Relaxed surfaces of Ti4N3 (P63mc)

Miller indices refer to the conventional cell with roughly a = 3.0 Å, c = 19.2 Å. A slab's termination, or an adsorbate's site, needn't be the most stable one. Unless it was free, the lattice is the bulk crystal's, which may come from another functional.

A (10-10) slab (24 N and 32 Ti atoms, net moment 5.2 μB), relaxed in r2SCAN+rVV10:
56
Lattice="2.9824 0 0 0 19.3116 0 0 0 28.4751" pbc="T T F"
Ti 1.491 8.387 7.534
N 0 7.183 8.167
Ti 0 10.909 8.427
N 1.491 12.05 9.12
Ti 1.491 6.124 9.199
N 0 4.838 9.915
Ti 0 8.48 9.916
Ti 0 13.176 10.122
N 1.491 7.305 10.816
N 1.491 14.454 10.805
Ti 1.491 3.744 10.864
Ti 1.491 10.808 10.906
N 0 2.408 11.529
Ti 0 6.156 11.689
N 0 11.99 11.744
Ti 0 15.555 11.756
Ti 1.491 1.351 12.416
N 1.491 16.89 12.43
N 1.491 4.856 12.48
Ti 1.491 8.443 12.553
Ti 1.491 13.179 12.606
Ti 0 18.025 13.208
Ti 0 3.62 13.384
N 0 14.482 13.386
N 0 7.332 13.452
Ti 0 10.851 13.477
N 1.491 2.346 14.142
Ti 1.491 6.085 14.186
N 1.491 12.002 14.333
Ti 1.491 15.741 14.29
Ti 0 1.195 14.998
N 0 16.988 15.023
N 0 4.827 15.089
Ti 0 13.276 15.091
Ti 0 8.369 15.267
Ti 1.491 3.523 15.869
Ti 1.491 18.098 15.923
N 1.491 7.234 16.045
N 1.491 14.512 15.995
Ti 1.491 11.007 16.059
N 0 2.335 16.731
Ti 0 5.9 16.719
Ti 0 15.812 16.786
N 0 12.063 16.946
Ti 1.491 1.152 17.569
Ti 1.491 13.4 17.611
N 1.491 4.799 17.67
N 1.491 16.961 17.659
Ti 0 3.521 18.353
N 0 14.494 18.561
Ti 0 18.135 18.559
Ti 1.491 15.78 19.276
N 1.491 2.394 19.355
Ti 0 1.254 20.048
N 0 16.839 20.308
Ti 1.491 18.043 20.941

A (10-11) slab (24 N and 32 Ti atoms, net moment 5.6 μB), relaxed in r2SCAN+rVV10 with the first 28 atoms held:
56
Lattice="2.9824 0 0 1.4912 19.4836 0 0 0 28.4564" pbc="T T F"
Ti 1.491 12.325 11.931
N 2.982 6.297 11.993
N 1.491 1.328 12.197
N 1.491 15.982 12.42
Ti 2.982 9.865 12.47
Ti 1.491 5.006 12.689
Ti 2.982 0.066 12.897
N 2.982 13.438 12.948
N 2.982 3.639 13.375
Ti 2.982 17.014 13.426
N 1.491 10.899 13.477
Ti 2.982 7.215 13.853
Ti 1.491 14.576 13.969
Ti 1.491 2.298 14.064
Ti 2.982 11.983 14.491
N 1.491 5.955 14.553
N 2.982 0.986 14.757
Ti 1.491 9.523 15.03
N 2.982 15.639 14.98
Ti 2.982 4.663 15.249
N 1.491 13.096 15.508
Ti 2.982 19.207 15.457
N 1.491 3.297 15.935
N 2.982 10.556 16.037
Ti 1.491 16.672 15.986
Ti 1.491 6.873 16.413
Ti 2.982 14.234 16.529
Ti 2.982 1.956 16.624
Ti 2.982 10.564 7.581
N 1.491 11.653 8.354
Ti 2.982 7.861 8.896
N 1.491 6.548 9.358
Ti 2.982 12.652 9.493
Ti 1.491 10.168 9.93
Ti 2.982 5.348 10.226
N 1.491 13.839 10.376
N 1.491 3.942 10.795
N 2.982 11.248 10.925
Ti 1.491 7.576 11.278
Ti 2.982 14.797 11.495
Ti 2.982 2.722 11.619
Ti 1.491 11.729 16.956
N 2.982 5.677 17.177
N 1.491 0.644 17.312
N 1.491 15.282 17.536
Ti 1.491 4.244 17.695
Ti 1.491 18.837 17.987
N 2.982 12.692 18.066
N 2.982 3.01 18.518
Ti 2.982 16.344 18.576
Ti 1.491 13.89 18.971
Ti 1.491 1.628 19.061
N 2.982 0.364 19.902
N 2.982 14.819 20.125
Ti 2.982 18.606 20.427
Ti 1.491 15.946 20.907

A (0001) slab (6 N and 8 Ti atoms, net moment 1.8 μB), relaxed in r2SCAN+rVV10 with the first 6 atoms held:
14
Lattice="2.9824 0 0 -1.4912 2.5828 0 0 0 31.5687" pbc="T T F"
Ti 0 0 12.218
N 0 1.722 13.406
Ti 1.491 0.861 14.563
Ti 0 1.722 17.006
N 0 0 18.164
Ti 1.491 0.861 19.373
Ti 1.491 0.861 7.372
N 0 0 8.499
Ti 0 1.722 9.707
N 1.491 0.861 10.953
N 0 1.722 20.62
Ti 0 0 21.87
N 1.491 0.861 23.08
Ti 0 1.722 24.205

A (10-12) slab (30 N and 40 Ti atoms, net moment 2.4 μB), relaxed in r2SCAN+rVV10 with the first 36 atoms held:
70
Lattice="2.9824 0 0 0 19.9905 0 0 0 29.2595" pbc="T T F"
N 0 5.248 11.63
Ti 0 18.943 11.729
Ti 1.491 16.36 11.929
Ti 1.491 3.878 12.155
Ti 0 13.873 12.155
Ti 1.491 11.234 12.34
Ti 0 8.725 12.56
N 0 2.435 12.66
Ti 1.491 1.016 13.172
N 1.491 14.798 13.293
N 0 12.208 13.492
Ti 0 5.92 13.592
N 1.491 9.621 13.691
N 0 19.616 13.691
N 1.491 4.58 14.125
Ti 1.491 18.275 14.224
Ti 0 15.693 14.424
Ti 0 3.21 14.65
Ti 1.491 13.206 14.65
Ti 0 10.567 14.835
Ti 1.491 8.058 15.055
N 1.491 1.767 15.155
Ti 0 0.349 15.667
N 0 14.13 15.789
N 1.491 11.54 15.987
Ti 1.491 5.253 16.088
N 0 8.954 16.186
N 1.491 18.949 16.186
N 0 3.913 16.62
Ti 0 17.608 16.719
Ti 1.491 15.026 16.919
Ti 1.491 2.543 17.145
Ti 0 12.538 17.145
Ti 1.491 9.899 17.33
Ti 0 7.39 17.55
N 0 1.1 17.65
Ti 1.491 12.624 7.547
Ti 0 10.012 7.679
N 0 13.599 8.492
N 1.491 10.918 8.696
Ti 0 7.205 8.75
N 1.491 5.842 9.057
Ti 0 4.532 9.761
Ti 0 11.878 9.841
Ti 1.491 14.438 9.756
N 1.491 3.071 10.142
Ti 1.491 9.361 10.085
Ti 0 1.727 10.789
N 0 15.509 10.781
N 1.491 12.886 11
N 1.491 0.266 11.117
Ti 1.491 6.62 11.089
N 0 10.275 11.211
Ti 1.491 19.667 18.144
N 1.491 13.449 18.279
N 1.491 8.22 18.363
N 0 10.907 18.443
Ti 0 4.418 18.547
N 0 18.279 18.672
N 1.491 3.24 19.227
Ti 1.491 16.914 19.171
Ti 0 14.382 19.434
Ti 0 1.773 19.533
Ti 1.491 11.889 19.518
N 1.491 0.45 20.184
Ti 0 19.023 20.532
N 0 12.672 20.784
N 1.491 17.654 21.206
Ti 0 16.362 21.565
Ti 1.491 13.677 21.705

A (10-15) slab (30 N and 40 Ti atoms, net moment 3.1 μB), relaxed in r2SCAN+rVV10 with the first 25 atoms held:
70
Lattice="2.9824 0 0 1.4912 23.2317 0 0 0 24.9318" pbc="T T F"
N 2.982 4.259 11.141
Ti 1.491 8.779 11.056
Ti 2.982 11.206 11.644
N 1.491 6.771 11.785
Ti 2.982 2.339 11.928
Ti 1.491 22.583 12.002
N 2.982 18.148 12.143
Ti 1.491 19.677 12.13
N 2.982 21.143 12.074
N 2.982 15.157 12.214
Ti 1.491 16.64 12.171
Ti 1.491 13.716 12.286
N 2.982 9.287 12.432
Ti 1.491 4.785 12.529
Ti 2.982 7.343 13.203
N 1.491 2.823 13.288
Ti 1.491 9.771 13.791
N 2.982 5.336 13.932
Ti 1.491 0.903 14.075
Ti 2.982 21.147 14.149
N 1.491 19.707 14.221
Ti 2.982 15.205 14.318
N 1.491 16.712 14.29
Ti 2.982 18.241 14.277
N 1.491 13.721 14.361
Ti 2.982 14.076 7.532
N 1.491 9.535 7.649
N 1.491 0.771 7.662
Ti 2.982 5.164 7.726
Ti 2.982 2.146 7.801
N 2.982 18.108 7.848
N 2.982 21.046 7.819
Ti 1.491 22.532 7.924
Ti 1.491 16.724 8.025
Ti 1.491 19.588 8.004
Ti 1.491 7.757 8.293
N 2.982 12.304 8.319
Ti 2.982 10.218 8.663
N 1.491 5.667 8.967
N 2.982 8.208 9.619
Ti 1.491 12.594 9.564
Ti 1.491 0.844 9.845
Ti 1.491 3.727 9.791
N 1.491 22.597 9.925
Ti 2.982 18.088 10.037
N 1.491 19.626 9.99
Ti 2.982 21.144 10.004
Ti 2.982 15.192 10.102
N 1.491 16.622 10.074
Ti 2.982 6.206 10.348
N 1.491 10.699 10.267
Ti 2.982 12.26 14.391
N 1.491 7.859 14.601
Ti 2.982 3.395 14.719
Ti 1.491 5.89 15.323
N 2.982 1.388 15.479
Ti 2.982 8.241 15.972
N 1.491 3.945 16.128
Ti 1.491 19.587 16.241
Ti 1.491 16.743 16.294
Ti 1.491 13.818 16.36
Ti 1.491 10.958 16.467
N 2.982 12.307 16.541
N 2.982 15.281 16.484
N 2.982 18.238 16.461
Ti 1.491 22.732 16.487
N 2.982 6.393 16.645
Ti 1.491 1.898 16.814
Ti 2.982 4.571 17.331
N 1.491 0.12 17.48

A (10-15) slab (30 N and 40 Ti atoms, net moment 3.5 μB), relaxed in r2SCAN+rVV10 with the first 28 atoms held:
70
Lattice="2.9824 0 0 1.4912 23.2317 0 0 0 25.2891" pbc="T T F"
Ti 1.491 12.642 10.856
N 2.982 8.207 10.997
Ti 1.491 3.775 11.14
Ti 1.491 0.787 11.214
Ti 2.982 21.113 11.342
N 1.491 22.578 11.286
N 1.491 16.592 11.426
Ti 2.982 18.076 11.382
N 1.491 19.584 11.355
Ti 2.982 15.151 11.498
N 1.491 10.723 11.644
Ti 2.982 6.221 11.74
Ti 1.491 8.779 12.415
N 2.982 4.259 12.5
Ti 2.982 11.206 13.003
N 1.491 6.771 13.144
Ti 2.982 2.339 13.287
N 2.982 21.143 13.433
Ti 1.491 22.583 13.361
Ti 1.491 16.64 13.529
N 2.982 18.148 13.502
Ti 1.491 19.677 13.489
Ti 1.491 13.716 13.645
N 2.982 15.157 13.573
N 2.982 9.287 13.791
Ti 1.491 4.785 13.887
N 1.491 2.823 14.647
Ti 2.982 7.343 14.562
N 1.491 13.485 7.525
Ti 2.982 8.948 7.612
Ti 1.491 11.659 8.138
N 2.982 7.124 8.296
Ti 2.982 14.05 8.529
N 1.491 9.604 8.81
N 1.491 0.761 9.038
Ti 2.982 5.271 9.024
Ti 2.982 2.134 9.188
N 2.982 18.093 9.199
N 2.982 21.027 9.17
Ti 1.491 22.515 9.28
Ti 1.491 16.717 9.398
Ti 1.491 19.566 9.357
N 2.982 12.145 9.46
Ti 1.491 7.643 9.61
Ti 2.982 10.158 10.235
N 1.491 5.677 10.337
Ti 1.491 9.798 15.154
N 2.982 5.324 15.297
Ti 1.491 0.907 15.371
Ti 2.982 21.148 15.539
Ti 2.982 18.246 15.613
N 1.491 19.689 15.554
Ti 2.982 12.274 15.739
N 1.491 13.725 15.712
Ti 2.982 15.204 15.663
N 1.491 16.709 15.653
N 1.491 7.847 15.952
Ti 2.982 3.298 16.268
Ti 1.491 5.767 16.638
N 2.982 1.256 16.657
Ti 2.982 8.304 17.246
N 1.491 3.99 17.275
Ti 1.491 22.737 17.383
Ti 1.491 16.76 17.646
Ti 1.491 19.629 17.598
Ti 1.491 13.833 17.714
Ti 1.491 10.977 17.821
N 2.982 15.294 17.839
N 2.982 18.262 17.801
N 2.982 12.314 17.899

A (10-14) slab (30 N and 40 Ti atoms, net moment 3.7 μB), relaxed in r2SCAN+rVV10 with the first 25 atoms held:
70
Lattice="2.9824 0 0 0 21.9015 0 0 0 25.9048" pbc="T T F"
Ti 0 0.493 10.982
Ti 0 11.444 10.982
N 1.491 20.875 11.146
Ti 1.491 13.918 11.329
Ti 0 19.377 11.321
N 1.491 6.954 11.51
N 1.491 17.905 11.51
Ti 0 16.478 11.723
N 0 9.518 11.905
N 1.491 12.085 12.302
Ti 1.491 5.121 12.482
Ti 1.491 2.155 12.848
Ti 0 7.614 12.839
N 0 0.728 13.061
Ti 1.491 10.226 13.26
Ti 1.491 21.177 13.26
N 0 19.656 13.423
Ti 0 12.699 13.607
Ti 1.491 18.159 13.598
N 0 5.736 13.787
N 0 16.687 13.787
Ti 1.491 15.259 14
N 1.491 8.3 14.182
N 0 10.867 14.579
Ti 0 3.903 14.759
N 0 11.826 7.524
Ti 1.491 7.507 8.029
N 1.491 14.559 7.983
Ti 0 10.139 8.339
N 0 3.128 8.4
Ti 1.491 4.515 8.415
Ti 1.491 12.638 8.429
N 0 0.199 8.833
Ti 1.491 1.69 8.794
Ti 0 15.098 8.963
N 0 19.182 9.148
N 0 8.13 9.217
Ti 1.491 20.661 9.159
Ti 1.491 17.837 9.49
N 1.491 10.728 9.625
N 0 13.309 10.019
Ti 0 6.287 10.218
Ti 1.491 8.811 10.542
Ti 0 3.408 10.563
N 1.491 1.941 10.78
Ti 0 0.943 15.156
Ti 1.491 6.429 15.155
N 1.491 21.419 15.324
Ti 0 19.965 15.508
Ti 0 9.012 15.555
N 1.491 18.428 15.703
Ti 1.491 11.517 15.887
Ti 0 16.934 15.858
N 1.491 4.507 16.107
N 1.491 15.463 16.054
Ti 0 14.017 16.236
N 0 7.113 16.488
N 1.491 9.659 16.881
Ti 1.491 2.728 17.297
Ti 0 5.14 17.392
Ti 1.491 21.487 17.351
Ti 1.491 7.76 17.726
Ti 1.491 18.662 17.681
N 0 20.164 17.697
Ti 1.491 15.771 18.036
N 0 17.231 18.017
Ti 0 10.276 18.141
N 0 3.435 18.229
Ti 1.491 12.942 18.446
N 0 14.281 18.378

A (10-14) slab (30 N and 40 Ti atoms, net moment 5.1 μB), relaxed in r2SCAN+rVV10 with the first 24 atoms held:
70
Lattice="2.9824 0 0 0 21.9015 0 0 0 25.69" pbc="T T F"
Ti 1.491 13.918 10.932
Ti 0 19.377 10.924
N 1.491 6.954 11.113
N 1.491 17.905 11.113
Ti 0 16.478 11.325
N 0 9.518 11.508
N 1.491 12.085 11.905
Ti 1.491 5.121 12.085
Ti 0 7.614 12.442
Ti 1.491 2.155 12.451
N 0 0.728 12.664
Ti 1.491 10.226 12.863
Ti 1.491 21.177 12.863
N 0 19.656 13.026
Ti 0 12.699 13.21
Ti 1.491 18.159 13.201
N 0 5.736 13.39
N 0 16.687 13.39
Ti 1.491 15.259 13.603
N 1.491 8.3 13.785
N 0 10.867 14.182
Ti 0 3.903 14.362
Ti 0 0.936 14.728
Ti 1.491 6.396 14.719
N 1.491 14.458 7.528
Ti 1.491 7.487 7.621
N 0 3.148 8.009
Ti 1.491 4.535 8.016
Ti 0 10.061 7.955
Ti 1.491 12.701 8.328
N 0 0.219 8.439
Ti 1.491 1.709 8.402
Ti 0 15.114 8.473
N 0 8.151 8.812
N 0 19.2 8.751
Ti 1.491 20.686 8.765
Ti 1.491 17.849 9.081
N 1.491 10.72 9.2
N 0 13.315 9.6
Ti 0 6.303 9.817
Ti 1.491 8.834 10.137
Ti 0 3.426 10.172
N 1.491 1.963 10.386
Ti 0 0.526 10.603
Ti 0 11.404 10.566
N 1.491 20.91 10.735
N 1.491 21.412 14.919
Ti 0 19.958 15.108
Ti 0 9.037 15.153
N 1.491 18.427 15.305
Ti 1.491 11.538 15.479
Ti 0 16.937 15.461
N 1.491 4.509 15.693
N 1.491 15.471 15.66
Ti 0 14.028 15.838
N 0 7.101 16.052
N 1.491 9.688 16.471
Ti 1.491 2.739 16.809
Ti 1.491 21.481 16.932
Ti 0 5.203 17.273
Ti 1.491 7.69 17.349
Ti 1.491 18.669 17.283
N 0 20.17 17.298
Ti 1.491 15.777 17.642
N 0 17.236 17.62
Ti 0 10.268 17.714
N 0 3.331 17.778
Ti 1.491 12.953 18.045
N 0 14.289 17.981
N 1.491 6.026 18.18

A (10-13) slab (30 N and 40 Ti atoms, net moment 4.4 μB), relaxed in r2SCAN+rVV10 with the first 25 atoms held:
70
Lattice="2.9824 0 0 1.4912 20.8081 0 0 0 27.0849" pbc="T T F"
N 2.982 1.27 11.489
Ti 2.982 20.609 11.827
Ti 2.982 7.527 12.144
Ti 1.491 10.045 12.227
N 1.491 19.166 12.176
Ti 2.982 12.687 12.359
Ti 1.491 15.183 12.433
Ti 2.982 17.771 12.544
Ti 2.982 4.619 12.833
N 1.491 3.225 13.201
N 1.491 8.281 13.374
N 2.982 10.873 13.487
Ti 2.982 1.802 13.558
N 1.491 13.468 13.6
N 1.491 0.309 13.886
Ti 1.491 19.647 14.224
Ti 1.491 6.565 14.541
Ti 2.982 9.083 14.624
N 2.982 18.204 14.573
Ti 1.491 11.725 14.756
Ti 2.982 14.221 14.83
Ti 1.491 16.809 14.941
Ti 1.491 3.657 15.23
N 2.982 2.263 15.598
N 2.982 7.32 15.771
Ti 2.982 9.341 7.461
Ti 1.491 11.946 7.504
Ti 2.982 14.515 7.679
Ti 2.982 6.488 8.2
N 1.491 5.102 8.334
N 1.491 10.161 8.562
N 2.982 12.752 8.672
N 1.491 15.419 8.741
Ti 2.982 3.714 8.869
N 1.491 2.234 9.064
Ti 2.982 0.84 9.545
N 2.982 20.168 9.691
Ti 1.491 8.451 9.78
Ti 2.982 11 9.801
Ti 1.491 13.59 9.956
Ti 2.982 16.121 9.953
Ti 1.491 18.86 10.173
Ti 1.491 5.614 10.45
N 2.982 4.179 10.809
N 2.982 9.245 10.987
N 1.491 11.825 11.095
Ti 1.491 2.773 11.181
N 2.982 14.442 11.19
Ti 1.491 0.842 15.923
N 1.491 9.917 15.875
N 2.982 12.496 15.972
N 1.491 20.154 16.283
Ti 2.982 18.693 16.603
N 1.491 17.262 16.972
Ti 2.982 5.678 17.086
Ti 2.982 10.727 17.237
Ti 1.491 13.373 17.154
Ti 1.491 8.19 17.267
Ti 2.982 15.856 17.352
Ti 2.982 2.567 17.574
N 1.491 6.357 17.976
N 1.491 1.313 18.079
N 2.982 9.033 18.098
Ti 1.491 20.627 18.222
N 1.491 11.656 18.391
N 2.982 19.259 18.717
Ti 1.491 17.823 18.908
Ti 2.982 12.564 19.385
N 2.982 16.414 19.449
Ti 1.491 15.104 19.679
